Relaxed structures: amorphous Si57Al30Y13 oxynitride with 50% N

A learned potential made each cell by melting and quenching, and DFT then relaxed it at 0 K.

A cell of the glass, with its volume free (Al13N30O30Si24Y5), relaxed in r2SCAN+rVV10:
102
Lattice="10.5648 0 0 0 10.5648 0 0 0 10.5648" pbc="T T T"
O 7.679 3.843 0.063
Si 3.311 5.224 0.103
Si 9.535 7.073 0.071
O 10.307 3.328 0.196
O 2.08 4.141 0.186
O 1.541 1.44 0.383
Si 7.557 9.36 0.399
Si 4.599 9.565 0.388
Si 9.096 4.299 0.678
Si 1.229 2.938 0.849
N 8.109 7.733 0.787
O 0.902 9.587 0.894
O 8.428 1.731 1.09
Y 6.124 6.44 1.198
O 4.596 8.15 1.185
O 4.316 0.16 1.486
N 10.542 6.815 1.497
N 4.325 2.81 1.611
Al 3.115 7.288 1.635
N 3.759 5.554 1.765
N 7.536 9.986 1.942
Al 0.548 8.427 2.073
O 9.166 4.684 2.244
Y 1.837 0.453 2.468
Si 7.819 1.007 2.452
Si 4.76 1.418 2.486
O 1.108 2.74 2.464
Si 4.571 4.236 2.5
N 6.217 4.793 2.637
Al 8.245 8.497 2.753
O 6.324 1.535 2.912
Si 10.057 5.936 2.908
N 2.113 8.303 2.879
O 9.978 9.357 3.04
O 6.751 7.618 3.137
N 8.988 1.257 3.648
O 9.129 7.103 3.717
O 4.347 7.851 3.711
N 3.635 1.189 3.75
N 0.274 5.272 4.225
Y 10.465 2.942 4.332
N 4.466 3.973 4.325
Si 6.184 4.696 4.297
Si 2.868 7.98 4.344
Si 9.718 10.459 4.313
Si 5.778 7.801 4.417
Si 3.61 2.483 4.897
N 0.621 0.345 5.052
N 2.632 6.506 5.136
N 8.603 9.261 5.081
N 5.768 6.236 5.212
O 7.332 4.252 5.347
Si 9.294 7.702 5.317
N 5.861 9.243 5.314
O 2.896 9.246 5.441
Si 1.028 6.113 5.498
N 2.122 2.944 5.613
Al 4.06 5.506 5.59
Al 4.367 10.313 5.725
N 0.337 7.773 5.91
O 4.562 1.621 5.974
Si 7.29 9.764 6.122
O 8.529 6.68 6.277
Al 7.117 5.715 6.421
Al 1.224 9.616 6.365
N 7.38 0.839 6.519
O 10.013 2.398 6.624
Al 1.22 1.702 6.698
N 0.836 5.404 7.106
Al 5.861 1.542 7.205
Al 2.251 4.077 7.18
N 3.91 4.779 7.229
Al 8.932 1.164 7.352
N 2.105 0.298 7.545
N 9.967 10.168 7.643
N 7.368 8.878 7.693
N 4.944 10.416 7.658
Al 0.531 7.139 7.785
O 6.528 5.485 8.011
O 1.978 8.116 8
O 5.882 3.028 8.051
O 1.362 2.914 8.191
Si 5.224 4.514 8.266
Y 10.083 3.888 8.366
O 4.704 7.818 8.374
Si 5.81 9.076 8.419
Si 3.506 0.324 8.526
Si 8.927 9.113 8.48
O 8.638 2.083 8.927
N 9.916 7.79 9.095
Si 3.197 7.954 9.087
O 3.73 1.702 9.299
Y 0.804 10.428 9.576
N 3.315 9.596 9.763
N 4.697 4.537 9.917
O 8.665 9.965 9.905
O 9.368 5.501 10.142
N 6.072 9.427 10.097
O 6.206 1.685 10.278
Si 7.689 2.214 10.284
Al 4.74 2.676 10.339
N 2.796 6.811 10.276

A cell of the glass, with its volume free (Al12N30O30Si24Y6), relaxed in r2SCAN+rVV10:
102
Lattice="10.5724 0 0 0 10.5724 0 0 0 10.5724" pbc="T T T"
N 2.182 6.51 0.006
O 8.51 7.831 0.031
Si 0.111 1.125 0.168
Si 9.997 8.587 0.349
N 9.433 2.22 0.428
O 2.825 3.949 0.492
N 2.87 9.499 0.532
N 9.949 10.242 0.568
Si 9.085 3.779 0.934
N 5.766 3.203 0.965
Si 3.058 5.51 0.997
O 1.432 1.303 1.109
N 10.541 4.742 1.054
N 4.705 5.903 1.127
Si 4.736 1.852 1.281
Y 8.188 0.72 1.452
O 5.837 0.69 1.707
N 6.127 8.579 1.672
N 0.075 7.827 1.755
Al 2.523 0.031 1.924
Si 5.615 4.64 1.955
Si 5.562 7.066 2.125
Y 1.488 3.142 2.279
N 6.823 5.898 2.302
Al 0.387 6.089 2.313
N 3.482 1.709 2.467
N 8.323 3.678 2.544
N 2.264 5.517 2.614
Si 5.646 9.912 2.643
O 4.085 9.807 3.013
Si 8.105 5.253 3.177
Si 0.273 8.593 3.218
O 4.418 7.239 3.344
N 1.317 9.991 3.252
N 10.171 1.841 3.361
O 9.546 5.936 3.398
N 4.785 4.52 3.495
Si 3.621 5.763 3.662
O 9.468 9.559 3.71
Si 0.068 0.374 3.93
N 6.74 10.411 3.962
Al 8.797 2.772 4.058
Si 3.626 1.696 4.172
N 0.875 7.584 4.427
O 5.23 2.11 4.464
O 2.49 2.926 4.509
Y 3.011 8.788 4.612
O 7.62 4.913 4.735
Al 7.926 9.192 4.701
O 7.386 7.604 4.891
Si 6.413 1.103 5.147
O 3.323 6.178 5.207
N 3.25 0.491 5.257
O 0.083 0.391 5.525
N 7.655 2.308 5.507
Y 5.661 4.071 5.488
Si 0.497 6.464 5.613
N 0.783 4.747 5.727
Al 7.876 6.286 5.846
Si 1.898 3.535 5.924
O 9.543 6.335 6.366
O 8.358 9.72 6.353
N 5.742 0.7 6.626
O 4.136 9.081 6.601
Si 4.117 0.231 6.664
Si 9.811 10.355 6.736
O 3.291 4.056 6.752
O 1.324 2.366 6.923
Al 2.99 5.89 6.918
O 6.782 5.525 7.035
N 1.356 6.8 7.139
O 0.239 9.228 7.25
Al 8.204 2.518 7.33
Al 10.567 5.134 7.584
N 9.377 1.065 7.74
O 9.645 3.52 7.69
N 4.417 6.624 7.801
Si 0.088 2.185 7.983
O 3.492 0.725 8.104
Si 1.131 8.214 8.11
Si 4.269 8.276 8.077
Y 7.072 0.058 8.316
Si 5.763 5.787 8.367
O 1.331 4.421 8.693
N 2.711 8.634 8.678
O 7.134 2.363 8.801
Y 3.168 3.029 9.015
N 5.321 4.27 8.957
O 9.859 5.892 9.061
N 5.308 9.166 9.106
O 0.877 1.665 9.309
O 6.719 6.786 9.323
N 0.513 8.232 9.685
Al 3.757 10.293 9.654
Si 6.549 3.567 9.907
Al 8.325 6.175 9.891
Al 0.746 5.418 10.065
Si 2.149 8.203 10.327
O 7.359 10.208 10.338
O 4.156 1.383 10.395
N 7.902 4.481 10.43
Al 6.65 8.58 10.411

A cell of the glass, with its volume free (Al13N30O30Si24Y5), relaxed in r2SCAN+rVV10:
102
Lattice="10.5849 0 0 0 10.5849 0 0 0 10.5849" pbc="T T T"
N 1.169 3.98 0.041
Y 2.046 8.501 0.004
O 8.609 1.984 0.115
O 7.755 7.759 0.224
Si 1.46 2.23 0.289
O 3.539 10.248 0.251
Y 4.469 5.601 0.471
Y 8.399 5.571 0.577
N 0.414 0.859 0.691
O 6.068 2.157 0.759
Al 7.503 1.043 1.138
O 3.657 7.65 1.188
O 10.531 6.493 1.451
N 2.521 2.09 1.587
Al 0.767 4.859 1.638
Al 7.906 8.722 1.697
Al 3.196 0.406 1.828
N 9.788 9.15 1.816
O 9.805 4.049 1.868
O 1.931 9.693 2.022
N 6.863 10.118 1.956
Si 0.42 10.414 2.12
N 7.239 4.503 2.195
O 4.402 3.783 2.263
N 5.582 6.57 2.258
Al 5.976 3.088 2.387
Si 9.971 7.606 2.541
Si 4.338 7.613 2.661
O 4.611 0.822 2.842
N 8.068 1.953 2.768
Si 2.9 3.21 2.783
Si 8.597 3.576 2.783
N 2.081 4.732 2.875
N 8.242 7.205 3.014
Si 6.853 5.961 3.094
Si 5.748 10.269 3.177
O 4.827 8.97 3.39
O 3.228 7.085 3.717
N 0.476 0.305 3.79
O 0.374 7.698 3.803
O 6.187 2.785 4.17
Si 2.715 5.633 4.21
N 2.667 2.355 4.272
O 8.782 4.183 4.26
Si 7.455 1.693 4.359
N 6.46 0.292 4.68
Si 1.634 1.118 4.736
O 6.584 5.638 4.685
O 4.037 4.857 4.836
Al 8.166 7.64 5.078
Si 0.467 7.11 5.329
Y 4.558 1.881 5.395
N 8.781 9.39 5.36
Al 10.437 9.994 5.351
N 1.617 5.906 5.457
O 2.713 0.08 5.631
O 8.523 1.852 5.581
Si 9.087 4.771 5.715
Si 5.383 5.088 5.742
N 9.483 6.457 5.708
N 6.587 8.225 5.834
Si 7.222 9.799 5.848
N 0.562 1.098 6.236
N 10.326 3.784 6.345
N 0.751 8.493 6.374
Si 9.823 2.175 6.607
O 5.573 3.659 6.557
O 4.001 8.273 6.588
Al 2.559 9.124 6.665
Al 1.147 4.841 6.835
O 8 4.728 6.974
Si 5.448 7.729 6.994
N 5.387 6.051 7.121
O 3.352 2.121 7.181
O 6.963 0 7.275
Al 1.989 0.979 7.456
Al 10.43 7.723 7.995
N 2.3 4.349 8.095
Al 9.121 5.443 8.141
N 9.475 1.81 8.218
Al 5.981 4.613 8.195
N 0.322 5.937 8.283
N 2.566 9.998 8.307
Si 3.236 3.084 8.526
O 8.56 7.139 8.464
N 6.01 8.455 8.601
Si 6.389 10.156 8.753
O 6.959 2.895 8.898
N 5.144 0.771 9.095
Si 8.579 2.728 9.274
Si 7.078 7.329 9.347
O 0.159 8.746 9.337
Si 3.481 0.347 9.379
N 2.386 1.791 9.384
N 4.623 3.601 9.367
Si 1.498 5.141 9.363
O 9.009 4.298 9.484
Y 9.722 0.039 9.674
Si 5.648 2.298 9.737
N 6.521 5.748 9.684
O 7.518 10.424 9.904
O 2.412 6.302 10.073

A cell of the glass, with its volume free (Al12N30O30Si24Y6), relaxed in r2SCAN+rVV10:
102
Lattice="10.6797 0 0 0 10.6797 0 0 0 10.6797" pbc="T T T"
N 8.613 8.422 0.107
N 0.795 3.417 0.327
O 3.089 7.149 0.532
N 2.468 0.156 0.716
Si 0.879 10.236 0.722
N 10.37 0.779 0.817
Si 3.452 5.629 0.931
Si 8.074 3.708 1.466
N 4.96 9.969 1.552
Y 6.377 1.266 1.667
O 6.735 8.192 1.711
Si 8.348 8.701 1.754
Si 3.582 0.258 1.949
Si 1.156 3.903 1.852
O 8.841 5.136 1.91
O 4.77 5.77 1.895
O 2.318 4.982 1.983
N 4.204 1.844 2.112
N 8.649 2.324 2.149
O 0.625 9.326 2.101
Si 9.415 0.843 2.159
N 6.566 3.718 2.429
Si 5.446 8.745 2.514
N 8.298 10.26 2.506
N 9.257 7.58 2.694
Si 5.787 5.155 2.97
O 0.239 3.633 3.062
O 6.954 6.298 3.247
Si 0.076 8.279 3.239
Si 8.646 6.079 3.327
O 1.159 7.152 3.621
N 3.248 0.021 3.673
O 10.076 1.038 3.735
Si 3.87 1.746 3.776
Al 9.567 2.825 3.985
N 4.98 8.316 4.011
Si 6.401 3.116 4.241
O 2.617 2.533 4.38
N 5.367 4.539 4.53
N 5.416 1.711 4.578
N 10.325 9.264 4.584
Al 8.775 10.492 4.594
Si 3.915 9.456 4.715
N 7.884 2.669 4.805
N 8.875 5.766 4.919
Y 1.243 0.316 4.969
Al 2.021 7.148 5.136
Y 7.034 7.494 5.303
O 2.586 8.793 5.328
N 7.079 9.974 5.295
O 10.388 3.286 5.477
O 3.121 5.82 5.541
Si 5.911 0.474 5.754
Si 4.662 5.237 6.003
O 4.519 10.306 5.981
Y 1.81 3.783 6.068
Si 10.355 8.619 6.158
Al 9.505 4.63 6.27
O 0.684 7.351 6.322
N 9.089 0.599 6.373
O 8.795 8.357 6.506
O 1.586 1.633 6.582
Al 8.097 2.167 6.563
N 5.714 6.36 6.706
O 4.205 4.06 7.049
O 0.335 5.12 7.112
N 0.452 9.806 7.144
Al 7.764 9.798 7.116
N 6.554 1.054 7.295
N 8.392 3.698 7.491
Si 10.005 0.313 7.729
Al 0.736 6.566 8.049
O 6.775 8.464 8.028
Si 1.452 1.752 8.184
Si 6.292 6.82 8.242
O 2.225 7.666 8.407
N 2.142 3.237 8.519
Al 1.621 9.367 8.477
O 2.267 0.365 8.618
O 8.928 10.009 8.642
N 10.536 1.572 8.727
O 9.991 7.464 8.749
Al 4.063 3.546 8.78
Si 6.032 1.573 8.881
Si 7.607 4.136 8.896
O 6.115 3.292 8.98
O 4.363 1.716 9.099
N 7.444 5.829 9.056
O 5.145 7.069 9.386
O 4.046 9.396 9.515
O 0.811 5.586 9.599
Al 3.535 7.691 9.62
Si 9.719 8.855 9.604
Si 1.756 4.253 9.826
Al 3.489 0.331 9.857
N 0.594 9.336 10.008
N 6.564 0.695 10.189
N 3.411 4.626 10.224
Y 6.252 9.164 10.161
Al 10.059 2.281 10.406
N 8.469 3.63 10.422
Y 9.27 6.055 10.368

A cell of the glass, with its volume free (Al13N30O30Si24Y5), relaxed in r2SCAN+rVV10:
102
Lattice="10.6532 0 0 0 10.6532 0 0 0 10.6532" pbc="T T T"
Al 10.317 8.136 0.029
Al 1.514 4.212 0.134
Si 5.579 6.84 0.124
Si 6.02 0.95 0.316
O 4.055 7.362 0.388
N 4.831 10.288 0.509
O 2.743 2.842 0.791
O 7.877 4.399 0.791
N 9.573 6.646 1.052
N 6.691 7.621 1.143
O 0.761 8.816 1.281
N 1.91 0.426 1.389
Si 8.855 1.26 1.355
O 1.516 5.365 1.463
N 7.068 0.912 1.687
O 9.716 10.602 1.826
Si 8.105 7.111 1.872
Si 2.618 1.768 2.103
Si 0.636 10.25 2.105
O 4.925 5.428 2.24
N 9.375 2.547 2.327
Y 3.208 6.633 2.334
Al 0.136 5.988 2.361
Y 5.972 9.347 2.444
Al 8.34 4.075 2.545
Al 6.049 2.055 2.831
O 7.587 5.858 2.813
N 4.189 1.498 2.928
O 8.573 8.282 2.932
O 4.266 8.369 3.238
N 1.543 2.414 3.316
N 6.725 3.602 3.27
Si 6.105 5.135 3.277
Si 10.534 3.112 3.431
O 0.984 7.117 3.445
N 9.938 4.768 3.479
N 0.932 10.382 3.798
Si 4.403 0.967 4.531
Si 1.034 1.296 4.602
O 6.105 1.294 4.55
Si 8.454 8.383 4.568
O 7.083 9.32 4.623
O 5.762 5.795 4.712
O 3.128 6.579 4.688
N 10.468 2.399 5.01
Si 1.554 6.86 4.972
Al 3.839 8.287 4.978
Al 9.545 5.494 5.299
N 8.162 6.894 5.343
Si 0.77 9.616 5.301
N 4.322 10.117 5.283
N 9.781 9.067 5.413
O 3.871 2.067 5.719
O 0.624 5.8 5.708
Si 6.536 6.572 5.908
N 1.811 8.357 5.913
N 1.33 0.459 6.122
Si 6.734 1.683 6.053
Al 6.09 9.536 6.066
O 8.32 1.499 6.211
N 8.868 4.207 6.349
N 5.315 7.857 6.326
Si 9.533 2.695 6.376
N 6.158 3.114 6.666
Si 4.521 3.065 6.892
O 3.776 4.501 6.914
O 6.234 0.404 6.96
Si 9.487 8.651 7.066
Y 3.394 0.36 7.28
O 6.503 5.776 7.302
Al 7.423 4.305 7.419
O 10.341 7.38 7.533
N 7.853 8.774 7.547
Al 0.584 0.723 7.838
Al 1.391 7.684 7.844
O 10.2 9.959 7.839
N 10.086 2.149 7.939
Si 4.646 7.828 7.94
N 3.178 6.904 8.005
Si 3.222 5.275 8.204
O 4.055 2.283 8.287
Y 8.342 0.364 8.432
N 4.18 9.371 8.531
O 1.912 0.38 8.896
Si 7.81 7.882 9.016
N 7.873 3.642 9.072
O 8.34 6.389 9.25
N 5.987 7.863 9.305
Si 9.475 2.863 9.448
N 2.838 4.439 9.521
O 1.081 8.102 9.548
O 6.54 0.09 9.584
Si 5.379 9.538 9.714
Al 3.868 2.979 9.996
O 8.79 8.815 10.002
N 10.462 4.078 10.136
O 5.773 5.28 10.205
N 9.022 1.474 10.333
Si 6.738 3.908 10.343
Al 9.121 5.306 10.375
Y 2.52 9.596 10.506
N 5.6 2.606 10.652

A cell of the glass, with its volume free (Al12N30O30Si24Y6), relaxed in r2SCAN+rVV10:
102
Lattice="10.6044 0 0 0 10.6044 0 0 0 10.6044" pbc="T T T"
Al 0.433 2.935 0.099
O 1.73 4.184 0.093
Al 1.054 5.849 0.121
O 2.68 6.744 0.233
O 7.87 4.414 0.499
O 4.646 4.163 0.551
Y 4.67 2.019 0.685
Y 5.932 5.801 1.009
O 3.317 0.05 1.121
Si 7.292 0.893 1.219
Al 1.623 10.066 1.338
O 5.824 0.064 1.37
O 4.596 8.265 1.413
N 8.326 10.116 1.376
N 0.158 6.029 1.645
Si 3.166 7.444 1.65
O 7.51 7.217 1.676
N 10.453 2.806 1.836
Al 8.667 3.484 1.8
Si 4.521 9.853 1.877
Al 9.035 6.369 2.07
N 2.016 8.495 2.205
N 7.433 2.231 2.291
Si 8.061 8.695 2.293
O 3.588 6.065 2.377
O 0.924 0.324 2.694
Al 0.586 7.539 2.754
O 4.509 2.05 2.873
O 8.499 4.875 2.993
N 9.441 8.002 3.059
Si 0.057 1.647 3.224
Y 1.356 4.439 3.271
O 5.955 5.17 3.37
O 6.958 8.816 3.512
N 4.507 9.996 3.605
Al 4.349 5.684 3.91
Si 4.948 1.068 4.035
Si 7.812 2.016 3.983
N 9.297 1.361 4.091
O 1.266 6.546 4.056
Si 7.321 4.924 4.208
N 1.258 2.154 4.392
Si 5.562 8.819 4.394
N 6.577 0.981 4.536
O 3.272 4.414 4.457
N 4.655 7.386 4.607
Y 2.175 10.549 4.671
N 7.482 3.48 5.127
O 0.25 4.382 5.129
O 7.78 6.161 5.155
O 1 8.818 5.199
O 3.92 1.329 5.281
Y 8.746 8.163 5.277
Si 1.193 7.232 5.528
Al 3.51 3.071 5.62
Si 0.718 2.954 5.846
N 6.298 9.317 5.885
Si 7.054 0.288 6.005
O 5.027 3.602 6.245
Si 4.038 7.522 6.176
O 2.584 6.797 6.328
O 8.604 10.26 6.297
N 10.414 6.773 6.375
O 3.677 9.136 6.437
Y 9.125 4.871 6.556
Si 6.481 3.135 6.705
N 2.15 2.815 6.831
N 10.003 2.898 6.927
N 6.815 1.489 7.218
N 5.327 7.118 7.252
Si 6.232 8.582 7.472
N 7.903 8.299 7.8
Si 9.149 9.782 7.839
O 10.192 0.509 8.004
Si 10.57 7.048 8.045
Si 3.722 9.69 8.042
N 2.407 0.207 8.136
N 6.798 4.248 8.06
N 10.55 8.777 8.161
Si 2.46 1.942 8.275
Si 10.153 2.069 8.309
Si 5.643 5.789 8.373
N 5.408 9.801 8.453
O 9.207 6.16 8.557
Al 6.643 0.583 8.866
N 3.969 5.62 8.864
N 2.774 8.532 8.893
Si 1.304 9.631 8.935
N 1.166 6.315 8.956
Si 2.79 6.853 9.108
O 0.996 2.187 9.171
Si 8.066 7.227 9.189
O 8.282 10.352 9.185
N 3.654 2.439 9.308
O 9.377 2.827 9.601
N 6.594 6.531 9.583
Al 7.575 3.392 9.669
Al 3.448 4.145 9.846
N 6.841 1.726 10.312
O 8.966 7.942 10.34
Al 9.378 9.651 10.53
N 0.6 10.032 10.457
